Relaxed structures from a DFT study of these cases:
- (diisopropylamino)silane adsorbed on a full inhibitor layer of butanethiol (bound by BuSH → C4H9S* + ½ H2; 6.1 per nm²) on bare Cu(111)
- the reaction SiH3(NiPr2) → SiH2(NiPr2)* + H* (SiH3(NiPr2) = (diisopropylamino)silane) at a full inhibitor layer of butanethiol (bound by BuSH → C4H9S* + ½ H2; 6.1 per nm²) on bare Cu(111)
- the reaction [C4H9S]* + SiH3(NiPr2) → NiPr2* + [C4H9S]SiH3 (SiH3(NiPr2) = (diisopropylamino)silane) at a full inhibitor layer of butanethiol (bound by BuSH → C4H9S* + ½ H2; 6.1 per nm²) on bare Cu(111)
- the reaction SiH3(NiPr2) → C6H16NSi* + H* (by C-H scission; SiH3(NiPr2) = (diisopropylamino)silane) at a full inhibitor layer of butanethiol (bound by BuSH → C4H9S* + ½ H2; 6.1 per nm²) on bare Cu(111)
- (diisopropylamino)silane adsorbed on a full inhibitor layer of butanethiol (bound by BuSH → C4H9S* + ½ H2; 6.1 per nm²), less one molecule per cell, on bare Cu(111)
- the reaction SiH3(NiPr2) → SiH2(NiPr2)* + H* (SiH3(NiPr2) = (diisopropylamino)silane) at a full inhibitor layer of butanethiol (bound by BuSH → C4H9S* + ½ H2; 6.1 per nm²), less one molecule per cell, on bare Cu(111)
- the reaction SiH3(NiPr2) → C6H16NSi* + H* (by C-H scission; SiH3(NiPr2) = (diisopropylamino)silane) at a full inhibitor layer of butanethiol (bound by BuSH → C4H9S* + ½ H2; 6.1 per nm²), less one molecule per cell, on bare Cu(111)
- the reaction [C4H9S]* + SiH3(NiPr2) → NiPr2* + [C4H9S]SiH3 (SiH3(NiPr2) = (diisopropylamino)silane) at a full inhibitor layer of butanethiol (bound by BuSH → C4H9S* + ½ H2; 6.1 per nm²), less one molecule per cell, on bare Cu(111)

They can include metastable forms and reference structures, such as a clean host or a free molecule. Learned potentials proposed many of the starting structures, and made any amorphous part.

A slab (C42Cu108H98NS9Si), relaxed in r2SCAN+rVV10 with the first 54 atoms held:
259
Lattice="13.0813 0 0 -6.5407 11.3288 0 0 0 32.5" pbc="T T F"
Cu 2.907 0 6
Cu 7.267 0 6
Cu 11.628 0 6
Cu 0.727 1.259 6
Cu 5.087 1.259 6
Cu 9.448 1.259 6
Cu -1.454 2.518 6
Cu 2.907 2.518 6
Cu 7.267 2.518 6
Cu 0.727 3.776 6
Cu 5.087 3.776 6
Cu 9.448 3.776 6
Cu -1.454 5.035 6
Cu 2.907 5.035 6
Cu 7.267 5.035 6
Cu -3.634 6.294 6
Cu 0.727 6.294 6
Cu 5.087 6.294 6
Cu -1.454 7.553 6
Cu 2.907 7.553 6
Cu 7.267 7.553 6
Cu -3.634 8.811 6
Cu 0.727 8.811 6
Cu 5.087 8.811 6
Cu -5.814 10.07 6
Cu -1.453 10.07 6
Cu 2.907 10.07 6
Cu 1.454 0 8.056
Cu 5.814 0 8.056
Cu 10.174 0 8.056
Cu -0.727 1.259 8.056
Cu 3.634 1.259 8.056
Cu 7.994 1.259 8.056
Cu 1.454 2.518 8.056
Cu 5.814 2.518 8.056
Cu 10.174 2.518 8.056
Cu -0.727 3.776 8.056
Cu 3.634 3.776 8.056
Cu 7.994 3.776 8.056
Cu -2.907 5.035 8.056
Cu 1.454 5.035 8.056
Cu 5.814 5.035 8.056
Cu -0.727 6.294 8.056
Cu 3.634 6.294 8.056
Cu 7.994 6.294 8.056
Cu -2.907 7.553 8.056
Cu 1.454 7.553 8.056
Cu 5.814 7.553 8.056
Cu -5.087 8.811 8.056
Cu -0.727 8.811 8.056
Cu 3.634 8.811 8.056
Cu -2.907 10.07 8.056
Cu 1.454 10.07 8.056
Cu 5.814 10.07 8.056
Cu 2.169 1.251 10.128
Cu 6.527 1.251 10.134
Cu 10.887 1.251 10.132
Cu -0.004 2.518 10.089
Cu 4.358 2.518 10.093
Cu 8.717 2.518 10.094
Cu 2.179 3.759 10.094
Cu 6.539 3.759 10.095
Cu 10.9 3.759 10.094
Cu -0.014 5.028 10.132
Cu 4.346 5.027 10.134
Cu 8.707 5.028 10.133
Cu -2.184 6.294 10.093
Cu 2.176 6.294 10.093
Cu 6.537 6.294 10.094
Cu -0.001 7.535 10.095
Cu 4.359 7.534 10.095
Cu 8.719 7.535 10.096
Cu -2.194 8.804 10.134
Cu 2.166 8.803 10.134
Cu 6.526 8.803 10.133
Cu -4.364 10.069 10.092
Cu -0.003 10.07 10.094
Cu 4.356 10.07 10.093
Cu -2.18 11.311 10.094
Cu 2.179 11.311 10.095
Cu 6.54 11.31 10.091
Cu 0.737 1.254 12.134
Cu 5.093 1.255 12.149
Cu 9.455 1.255 12.146
Cu -1.444 2.56 12.145
Cu 2.915 2.56 12.145
Cu 7.276 2.56 12.148
Cu 0.735 3.723 12.141
Cu 5.095 3.724 12.145
Cu 9.456 3.724 12.146
Cu -1.446 5.031 12.145
Cu 2.912 5.031 12.148
Cu 7.275 5.03 12.146
Cu -3.625 6.335 12.149
Cu 0.734 6.335 12.148
Cu 5.095 6.335 12.149
Cu -1.447 7.499 12.144
Cu 2.914 7.499 12.145
Cu 7.275 7.5 12.147
Cu -3.628 8.807 12.149
Cu 0.732 8.807 12.149
Cu 5.093 8.806 12.147
Cu -5.806 10.111 12.146
Cu -1.446 10.113 12.148
Cu 2.915 10.112 12.148
Cu -3.626 11.276 12.141
Cu 0.735 11.276 12.145
Cu 5.096 11.274 12.143
S 12.305 1.25 13.901
S 3.563 1.252 13.918
S 7.936 1.25 13.915
S 1.386 5.023 13.918
S 5.76 5.027 13.916
S 10.12 5.027 13.918
S -0.796 8.803 13.917
S 3.569 8.802 13.914
S 7.931 8.806 13.918
H 1.018 0.356 15.234
H 5.374 0.379 15.246
H 9.738 0.365 15.245
H 1.02 2.127 15.239
H 5.36 2.15 15.245
H 9.732 2.136 15.249
H 3.192 4.138 15.243
H 3.185 5.909 15.249
C 0.386 1.242 15.339
H -1.167 4.139 15.256
H 7.555 4.14 15.255
H -1.166 5.909 15.255
H 7.556 5.911 15.252
H -3.371 7.91 15.27
H 0.987 7.906 15.262
H 5.354 7.908 15.26
H -3.359 9.681 15.268
H 1.002 9.676 15.257
H 5.362 9.679 15.258
C 9.102 1.248 15.353
C 4.734 1.259 15.352
C -1.8 5.025 15.36
C 2.556 5.021 15.353
C 6.923 5.026 15.357
C -3.999 8.8 15.368
C 0.361 8.797 15.361
C 4.724 8.796 15.36
C -0.405 1.24 16.631
H 3.303 0.371 16.681
H 7.668 0.362 16.681
H 12.019 0.362 16.654
C 8.322 1.242 16.654
C 3.953 1.254 16.652
H -1.07 2.112 16.652
H 3.281 2.12 16.676
H 7.655 2.113 16.681
H 1.118 4.135 16.675
H 9.839 4.15 16.687
H 5.476 4.155 16.682
C -2.583 5.025 16.659
C 1.776 5.012 16.653
C 6.137 5.029 16.655
H -3.244 5.9 16.684
H 1.112 5.885 16.684
H 5.477 5.904 16.678
H -1.101 7.94 16.68
H 3.266 7.93 16.676
H 7.624 7.934 16.684
C -4.795 8.807 16.659
C -0.429 8.807 16.656
C 3.933 8.801 16.654
H -5.454 9.684 16.674
H -1.079 9.69 16.678
H 3.278 9.681 16.676
H 1.148 0.377 17.849
H 5.533 0.41 17.847
H 9.893 0.381 17.846
H 1.138 2.124 17.844
H 9.882 2.127 17.843
H 3.346 4.142 17.841
C 0.481 1.247 17.871
C 9.227 1.25 17.882
C 4.852 1.269 17.884
H 5.494 2.157 17.856
H -1.016 4.158 17.855
H 7.696 4.157 17.858
C -1.681 5.029 17.889
C 2.676 5.008 17.885
C 7.035 5.032 17.889
H -1.023 5.905 17.853
H 3.328 5.889 17.861
H 7.697 5.904 17.854
H -3.254 7.935 17.885
H 1.112 7.913 17.865
H 5.481 7.916 17.858
C -3.908 8.814 17.901
C 0.464 8.797 17.893
C 4.825 8.793 17.891
H -3.24 9.682 17.863
H 1.138 9.66 17.861
H 5.493 9.663 17.863
H 12.113 0.359 19.223
C -0.331 1.247 19.157
C 4.062 1.241 19.186
C 8.449 1.247 19.191
H -0.987 2.122 19.208
H 1.251 4.094 19.246
C -2.463 5.027 19.196
C 1.887 4.982 19.187
C 6.246 5.036 19.192
C -4.709 8.837 19.197
C -0.331 8.811 19.193
C 4.033 8.795 19.192
H -5.352 9.721 19.246
H 3.445 0.341 19.25
H 7.813 0.361 19.272
H 3.39 2.102 19.261
H 7.798 2.124 19.265
H 9.988 4.137 19.279
H 5.6 4.157 19.264
H -3.12 5.9 19.264
H 1.234 5.855 19.272
H 5.604 5.918 19.261
H -0.987 7.938 19.263
H 3.37 7.927 19.25
H 7.725 7.959 19.277
H -0.964 9.701 19.257
H 3.408 9.689 19.272
H 0.305 1.26 20.044
H 4.724 1.255 20.055
H 9.121 1.257 20.053
H -1.794 5.042 20.059
H 2.549 4.974 20.057
H 6.91 5.036 20.059
H 0.328 8.805 20.064
H 4.693 8.771 20.061
H -4.054 8.852 20.072
H 1.877 0.085 21.215
H 0.114 3.607 21.528
H 6.146 10.347 21.581
H 4.615 11.212 21.727
H 11.052 2.48 21.762
C 2.212 0.183 22.248
H 3.299 0.281 22.247
H 1.894 2.283 22.348
C 5.373 10.657 22.286
Si -0.748 2.813 22.439
H 4.901 9.763 22.701
N 0.108 1.379 22.836
H -4.574 10.587 22.776
C 1.575 1.401 22.917
C 12.506 0.2 23.392
H -1.103 3.696 23.591
H 6.722 10.938 23.918
H 10.637 1.157 23.955
C 11.443 0.582 24.419
C 2.077 1.567 24.352
H 3.167 1.634 24.378
H 1.665 2.472 24.802
H 4.453 11.018 24.857
H 1.784 0.716 24.971
H 11.874 1.185 25.22

A slab (C42Cu108H98NS9Si), relaxed in r2SCAN+rVV10 with the first 54 atoms held:
259
Lattice="13.0813 0 0 -6.5407 11.3288 0 0 0 32.5" pbc="T T F"
Cu 2.907 0 6
Cu 7.267 0 6
Cu 11.628 0 6
Cu 0.727 1.259 6
Cu 5.087 1.259 6
Cu 9.448 1.259 6
Cu -1.454 2.518 6
Cu 2.907 2.518 6
Cu 7.267 2.518 6
Cu 0.727 3.776 6
Cu 5.087 3.776 6
Cu 9.448 3.776 6
Cu -1.454 5.035 6
Cu 2.907 5.035 6
Cu 7.267 5.035 6
Cu -3.634 6.294 6
Cu 0.727 6.294 6
Cu 5.087 6.294 6
Cu -1.454 7.553 6
Cu 2.907 7.553 6
Cu 7.267 7.553 6
Cu -3.634 8.811 6
Cu 0.727 8.811 6
Cu 5.087 8.811 6
Cu -5.814 10.07 6
Cu -1.453 10.07 6
Cu 2.907 10.07 6
Cu 1.454 0 8.056
Cu 5.814 0 8.056
Cu 10.174 0 8.056
Cu -0.727 1.259 8.056
Cu 3.634 1.259 8.056
Cu 7.994 1.259 8.056
Cu 1.454 2.518 8.056
Cu 5.814 2.518 8.056
Cu 10.174 2.518 8.056
Cu -0.727 3.776 8.056
Cu 3.634 3.776 8.056
Cu 7.994 3.776 8.056
Cu -2.907 5.035 8.056
Cu 1.454 5.035 8.056
Cu 5.814 5.035 8.056
Cu -0.727 6.294 8.056
Cu 3.634 6.294 8.056
Cu 7.994 6.294 8.056
Cu -2.907 7.553 8.056
Cu 1.454 7.553 8.056
Cu 5.814 7.553 8.056
Cu -5.087 8.811 8.056
Cu -0.727 8.811 8.056
Cu 3.634 8.811 8.056
Cu -2.907 10.07 8.056
Cu 1.454 10.07 8.056
Cu 5.814 10.07 8.056
Cu 6.541 1.238 10.116
Cu 10.893 1.25 10.131
Cu 2.161 1.256 10.125
Cu -0.005 2.529 10.09
Cu 4.37 2.5 10.115
Cu 8.725 2.515 10.095
Cu 2.172 3.752 10.08
Cu 6.544 3.753 10.091
Cu 10.896 3.763 10.091
Cu -0.019 5.032 10.127
Cu 4.36 5.014 10.116
Cu 8.713 5.026 10.133
Cu -2.185 6.305 10.091
Cu 2.19 6.277 10.116
Cu 6.544 6.291 10.095
Cu -0.008 7.528 10.08
Cu 4.364 7.528 10.093
Cu 8.717 7.538 10.092
Cu -2.199 8.808 10.127
Cu 2.18 8.79 10.116
Cu 6.532 8.801 10.133
Cu -4.365 10.08 10.091
Cu 0.009 10.053 10.115
Cu 4.363 10.066 10.093
Cu -2.188 11.304 10.08
Cu 2.184 11.306 10.091
Cu 6.537 11.315 10.09
Cu 5.115 1.203 12.141
Cu 9.46 1.233 12.138
Cu 0.712 1.286 12.138
Cu 2.935 2.499 12.141
Cu 7.285 2.521 12.133
Cu -1.452 2.561 12.132
Cu 2.935 4.979 12.141
Cu 7.279 5.009 12.138
Cu -1.466 5.063 12.139
Cu -3.631 6.33 12.137
Cu 0.754 6.277 12.141
Cu 5.106 6.293 12.137
Cu -3.648 8.837 12.14
Cu 0.754 8.755 12.14
Cu 5.099 8.783 12.14
Cu -5.812 10.109 12.134
Cu -1.427 10.052 12.142
Cu 2.924 10.07 12.132
Cu 5.089 11.258 12.147
Cu 2.859 0.041 12.152
Cu 5.117 3.667 12.16
Cu 9.451 3.712 12.155
Cu 0.683 3.818 12.155
Cu 2.937 7.443 12.163
Cu 7.272 7.485 12.154
Cu -1.5 7.593 12.156
Cu 0.756 11.218 12.159
S 4.257 0.031 13.933
S 7.961 1.197 13.906
S 12.306 1.171 13.908
S 2.085 3.804 13.937
S 10.156 4.935 13.927
S 5.786 4.968 13.914
S -0.096 7.588 13.937
S 3.605 8.743 13.913
S 7.959 8.717 13.922
H 4.014 2.114 15.127
H -1.239 3.697 15.133
H 1.801 5.88 15.132
H -0.403 9.66 15.131
H -5.625 11.294 15.137
H 9.686 0.158 15.221
H 7.563 3.964 15.19
H 3.47 5.269 15.249
H -3.473 7.456 15.152
H 5.306 7.647 15.213
H -3.177 9.21 15.246
C 0.388 0.905 15.325
C 4.587 1.205 15.329
H 5.654 1.44 15.287
H 1.107 1.729 15.289
H 9.792 1.925 15.287
C -1.736 4.653 15.323
C 6.956 4.86 15.344
C 2.414 4.994 15.32
H -0.995 5.456 15.261
H 7.612 5.732 15.282
C -3.941 8.43 15.322
C 0.218 8.781 15.32
H 1.271 9.068 15.251
H 5.468 9.408 15.286
C 9.107 1.076 15.353
C 4.757 8.582 15.354
H 12 0.032 16.631
H 7.614 0.231 16.644
H 3.117 0.362 16.648
C 4.198 0.544 16.639
C -0.398 0.891 16.623
C 8.311 1.078 16.645
C 2.086 4.325 16.642
C -2.487 4.674 16.642
C 6.18 4.817 16.647
C -0.104 8.109 16.643
C -4.694 8.501 16.638
H 12.045 1.781 16.666
H 7.694 1.984 16.687
H 2.619 3.368 16.699
H 9.873 3.849 16.667
H 5.526 3.936 16.653
H 1.018 4.082 16.673
H -3.081 5.593 16.702
H 5.518 5.69 16.7
H 0.452 7.166 16.707
H 7.632 7.707 16.674
H -1.167 7.839 16.665
H 3.25 7.779 16.657
C 3.972 8.605 16.651
H -5.25 9.445 16.681
H 3.382 9.528 16.699
H -1.867 10.886 16.693
H 9.82 0.109 17.838
H 5.681 1.526 17.847
H 1.164 1.721 17.848
H 4.137 2.35 17.814
H -0.972 3.67 17.801
H 7.754 3.928 17.818
H -0.845 5.416 17.818
H 3.528 5.413 17.811
H 1.933 6.134 17.804
H -3.225 7.455 17.818
H 5.457 7.59 17.836
H -3.026 9.195 17.803
H 1.299 9.24 17.819
H -0.315 9.92 17.792
H -5.398 11.299 17.813
C 0.495 0.853 17.859
C 9.202 1.012 17.883
C 4.599 1.358 17.866
H 9.905 1.853 17.868
C -1.565 4.59 17.856
C 7.087 4.795 17.874
C 2.459 5.175 17.854
H 7.743 5.674 17.855
C -3.779 8.401 17.854
C 4.87 8.514 17.882
C 0.236 8.974 17.853
H 5.602 9.33 17.858
H 7.712 0.185 19.227
H 3.122 0.531 19.225
C 4.205 0.677 19.172
C -0.303 0.834 19.155
C 8.406 1.029 19.182
H -0.931 1.724 19.248
H 2.671 3.527 19.249
H 10.044 3.802 19.246
H 5.663 3.875 19.229
C 2.14 4.479 19.171
C -2.326 4.631 19.175
C 6.305 4.76 19.18
H 3.372 7.732 19.243
H -1.141 8.021 19.234
C -0.081 8.281 19.172
C -4.54 8.499 19.169
C 4.085 8.559 19.186
H -5.079 9.449 19.242
H 5.582 11.288 19.204
H 7.815 1.945 19.27
H 1.071 4.265 19.257
H -2.897 5.559 19.271
H 5.659 5.638 19.278
H 0.49 7.353 19.275
H 7.802 7.696 19.261
H 3.515 9.489 19.271
H -1.865 11.022 19.261
H 0.356 0.807 20.025
H 4.503 1.269 20.04
H -1.65 4.564 20.03
H 6.972 4.738 20.045
H 2.431 5.089 20.03
H -3.865 8.433 20.026
H 0.161 8.915 20.028
H 9.062 0.971 20.053
H 4.745 8.494 20.055
H 2.352 2.204 21.362
H -4.604 11.175 21.469
H 7.04 9.18 21.624
H 6.085 10.652 21.862
H 0.08 2.692 21.952
C 6.874 10.031 22.289
H -3.632 9.092 22.376
Si 1.403 2.259 22.501
C -4.917 10.835 22.465
C -3.787 9.965 23.013
H -2.856 10.532 23.06
H 6.518 9.636 23.244
N 1.432 0.723 23.267
H 1.816 3.314 23.463
H -4.016 9.6 24.017
H 11.978 0.831 24.26
C 1.009 0.538 24.664
H -0.271 2.286 24.824
H -5.66 10.791 24.817
C -0.338 1.201 24.945
H 3.027 0.512 25.455
H 2.242 2.092 25.541
C 2.079 1.017 25.644
H 12.419 1.006 25.97
H 1.778 0.819 26.676

A slab (C38Cu108H89NS8Si), relaxed in r2SCAN+rVV10 with the first 54 atoms held:
245
Lattice="13.0813 0 0 -6.5407 11.3288 0 0 0 30" pbc="T T F"
Cu 2.907 0 6
Cu 7.267 0 6
Cu 11.628 0 6
Cu 0.727 1.259 6
Cu 5.087 1.259 6
Cu 9.448 1.259 6
Cu -1.454 2.518 6
Cu 2.907 2.518 6
Cu 7.267 2.518 6
Cu 0.727 3.776 6
Cu 5.087 3.776 6
Cu 9.448 3.776 6
Cu -1.454 5.035 6
Cu 2.907 5.035 6
Cu 7.267 5.035 6
Cu -3.634 6.294 6
Cu 0.727 6.294 6
Cu 5.087 6.294 6
Cu -1.454 7.553 6
Cu 2.907 7.553 6
Cu 7.267 7.553 6
Cu -3.634 8.811 6
Cu 0.727 8.811 6
Cu 5.087 8.811 6
Cu -5.814 10.07 6
Cu -1.453 10.07 6
Cu 2.907 10.07 6
Cu 1.454 0 8.056
Cu 5.814 0 8.056
Cu 10.174 0 8.056
Cu -0.727 1.259 8.056
Cu 3.634 1.259 8.056
Cu 7.994 1.259 8.056
Cu 1.454 2.518 8.056
Cu 5.814 2.518 8.056
Cu 10.174 2.518 8.056
Cu -0.727 3.776 8.056
Cu 3.634 3.776 8.056
Cu 7.994 3.776 8.056
Cu -2.907 5.035 8.056
Cu 1.454 5.035 8.056
Cu 5.814 5.035 8.056
Cu -0.727 6.294 8.056
Cu 3.634 6.294 8.056
Cu 7.994 6.294 8.056
Cu -2.907 7.553 8.056
Cu 1.454 7.553 8.056
Cu 5.814 7.553 8.056
Cu -5.087 8.811 8.056
Cu -0.727 8.811 8.056
Cu 3.634 8.811 8.056
Cu -2.907 10.07 8.056
Cu 1.454 10.07 8.056
Cu 5.814 10.07 8.056
Cu 2.172 1.25 10.135
Cu 6.528 1.244 10.133
Cu 10.888 1.249 10.139
Cu -0.01 2.507 10.075
Cu 4.359 2.524 10.114
Cu 8.716 2.518 10.098
Cu 2.183 3.75 10.093
Cu 6.525 3.747 10.106
Cu 10.894 3.751 10.101
Cu -0.04 5.024 10.093
Cu 4.356 5.025 10.104
Cu 8.718 5.025 10.108
Cu -2.189 6.298 10.099
Cu 2.182 6.299 10.092
Cu 6.523 6.301 10.104
Cu -0.009 7.541 10.078
Cu 4.359 7.524 10.116
Cu 8.717 7.532 10.099
Cu -2.193 8.801 10.139
Cu 2.171 8.801 10.136
Cu 6.527 8.806 10.134
Cu -4.361 10.066 10.092
Cu 0.002 10.062 10.098
Cu 4.363 10.067 10.094
Cu -2.176 11.313 10.093
Cu 2.182 11.312 10.093
Cu 6.544 11.314 10.099
Cu 0.731 1.29 12.147
Cu 5.087 1.276 12.145
Cu 9.453 1.261 12.144
Cu 0.726 3.803 12.094
Cu -1.448 5.027 12.149
Cu 2.867 5.026 12.1
Cu 7.279 5.026 12.079
Cu 0.726 6.248 12.093
Cu -3.629 8.795 12.147
Cu 5.086 8.778 12.147
Cu -5.807 10.122 12.139
Cu -1.443 10.115 12.146
Cu 2.913 10.111 12.135
Cu -3.626 11.271 12.131
Cu 0.735 11.259 12.136
Cu 5.095 11.266 12.147
Cu -1.432 2.568 12.154
Cu 2.88 2.601 12.184
Cu 7.269 2.577 12.158
Cu 9.461 3.741 12.163
Cu 5.097 3.774 12.201
Cu -3.622 6.314 12.165
Cu 5.097 6.28 12.202
Cu -1.433 7.484 12.155
Cu 2.877 7.45 12.181
Cu 7.267 7.475 12.154
Cu 0.728 8.764 12.151
S 3.552 1.236 13.892
S 7.912 1.25 13.893
S 12.291 1.245 13.91
S -0.807 8.8 13.915
S 3.547 8.807 13.889
S 7.908 8.799 13.894
S 10.087 5.027 13.981
S 5.02 5.03 14.093
H 7.134 4.134 14.885
H 7.14 5.904 14.897
H -0.984 4.129 15.001
H -0.967 5.909 14.98
C 6.544 5.019 15.14
H 1.016 0.384 15.249
H 5.382 0.438 15.23
H 9.774 0.513 15.231
H 5.278 2.209 15.239
C -1.58 5.027 15.191
H 5.389 9.583 15.224
C 4.701 1.286 15.339
C 9.059 1.331 15.342
H 0.971 2.151 15.286
H 9.601 2.277 15.253
H -3.452 7.833 15.261
H 0.938 7.847 15.282
H 5.231 7.816 15.279
C 4.682 8.759 15.349
H -3.358 9.603 15.254
H 1.014 9.614 15.261
C 0.358 1.249 15.362
C -4.037 8.752 15.353
C 0.341 8.759 15.367
C -0.441 1.202 16.65
C 3.921 1.235 16.638
C 8.27 1.237 16.633
C 6.135 5.011 16.603
C -2.16 5.051 16.592
C -4.841 8.799 16.638
C 3.888 8.874 16.637
H 3.288 9.792 16.61
H 3.292 0.336 16.65
H 7.723 0.287 16.657
H 12.014 0.302 16.653
H 7.508 2.024 16.653
H -1.134 2.051 16.683
H 3.236 2.089 16.687
H 10.263 4.184 16.719
H -2.806 5.93 16.692
H -1.164 7.974 16.682
H 3.176 8.044 16.702
H 7.526 7.968 16.653
C -0.456 8.811 16.655
H -5.443 9.715 16.656
H -1.067 9.722 16.666
H 5.487 4.145 16.792
H 5.517 5.893 16.814
H 7.949 4.107 17.336
H 7.959 5.854 17.377
H -0.482 4.176 17.629
C 7.324 4.98 17.557
H -0.464 5.93 17.598
C -1.125 5.061 17.711
H 1.146 0.37 17.844
H 5.542 0.408 17.796
H 9.932 0.572 17.824
H 9.698 2.302 17.841
H -3.344 7.834 17.845
H 5.543 9.668 17.761
C 0.448 1.214 17.889
C 4.829 1.238 17.865
C 9.16 1.347 17.867
H 1.072 2.115 17.875
H 5.436 2.15 17.863
H 2.241 5.08 17.915
H 1.035 7.863 17.888
H 5.33 7.945 17.946
C -3.957 8.742 17.88
C 0.43 8.778 17.896
C 4.78 8.891 17.877
H -3.249 9.578 17.859
H 1.146 9.605 17.851
H 3.366 6.297 18.54
H 3.66 4.578 18.823
C 2.883 5.344 18.761
C 6.884 4.952 19.013
C -1.805 5.093 19.076
H 3.439 10.07 19.111
H 3.476 0.213 19.22
H 12.12 0.246 19.225
H 7.844 0.281 19.227
C 4.047 1.145 19.167
C -0.351 1.152 19.183
C 8.38 1.233 19.17
H 3.332 1.967 19.246
H 6.289 4.058 19.226
H -2.42 4.201 19.224
H 6.258 5.818 19.244
H -2.47 5.959 19.155
H 7.645 7.917 19.234
C -4.756 8.771 19.176
C -0.372 8.859 19.188
C 3.995 9.131 19.159
H -5.362 9.679 19.248
H -0.993 9.759 19.208
H -1.029 2.007 19.268
H 7.64 2.033 19.253
H -1.039 7.999 19.292
H 3.272 8.333 19.343
H 0.872 3.672 19.551
H 7.735 4.959 19.699
H 1.218 6.108 19.839
H -1.089 5.146 19.896
H 4.705 1.183 20.038
H 9.04 1.295 20.038
C 2.053 5.424 20.044
H -4.101 8.736 20.05
H 4.652 9.181 20.031
H 0.302 1.157 20.059
H 0.28 8.885 20.063
C 1.458 4.06 20.386
H 2.251 3.339 20.598
H 4.363 4.743 20.761
H 5.259 7.042 20.936
N 2.781 6.012 21.179
H 0.812 4.124 21.264
C 4.04 5.375 21.594
H 2.26 8.624 21.644
C 5.125 6.423 21.823
H 0.536 7.017 22.044
H 6.079 5.951 22.068
Si 2.008 7.229 22.11
H 3.118 3.726 22.679
H 4.858 7.079 22.658
C 3.89 4.48 22.827
H 4.831 3.971 23.047
H 2.452 7.167 23.526
H 3.619 5.074 23.703
